Computed properties of Fe3AlSn2 (P6/mmm)

Fe3AlSn2 was built from Fe3GaSn2 (P6/mmm; itself a constructed crystal) by replacing Ga by Al.

The geometry is from PBEsol (VASP, 450 eV cutoff) under symmetry constraints.

Computing times, on virtual CPUs of a shared Intel Xeon server
Method | k-points | One run
PBEsol (VASP) | 8×8×8 | not given
PBEsol+DMFT (w2dynamics) | 12×12×12 | 5.6 min on 8 CPUs
One run is the wall time to compute the 6-atom cell from scratch, at fixed geometry with those k-points, plus any analysis of its bands, orbitals and charges, which differs between methods. DMFT's k-points and times are for primitive cells, which can have fewer atoms, and one run covers its bands and all the iterations of its loop.

The anisotropy is the energy with the spins across an axis, as a mean over such directions, less that with them along it. Here that axis is the crystal's main axis of symmetry. It is the spin-orbit part alone, with no dipolar or shape energy, for a perfectly ordered crystal at 0 K, from the magnetic force theorem on a finer k-mesh than the one listed (in the first method, 15×15×15). In tests on 17 metals, PBEsol gave the measured sign for 16, but came within a factor of two for only 10. Bulk Fe3AlSn2 was computed with parallel spins. At its relaxed geometry under PBEsol, the lower of two antiparallel starts ends within 15 meV per magnetic atom, so the true order is left open.

Property | PBEsol
Formation energy (eV/atom) | −0.096
Spin moment per atom (μB) | 0.81
Volume per atom (Å³) | 16.24
Magnetocrystalline anisotropy (positive for an easy axis), in meV/atom | 0.118
Magnetocrystalline anisotropy per volume (positive for an easy axis), in MJ/m³ | 1.16

It has no band gap in PBEsol, and the states at the Fermi level are mainly Fe d. Dynamical mean-field theory (PBEsol+DMFT in w2dynamics; U = 6.6 eV and J = 0.82 eV on Fe d) describes the paramagnet at 600 K. Such results depend on U and J. The paramagnet is a metal whose quasiparticles are damped, so its mass enhancement is rough. It has a mass enhancement of 3.6 and unscreened d moments of up to 1.4 μB.

At 0 K, PBEsol finds no imaginary vibration at the zone centre.

Hexagonal, P6/mmm (No. 191), with a = 5.076 Å, c = 4.369 Å
Fe 3f (0, 1/2, 0)
Al 1a (0, 0, 0)
Sn 2d (1/3, 2/3, 1/2)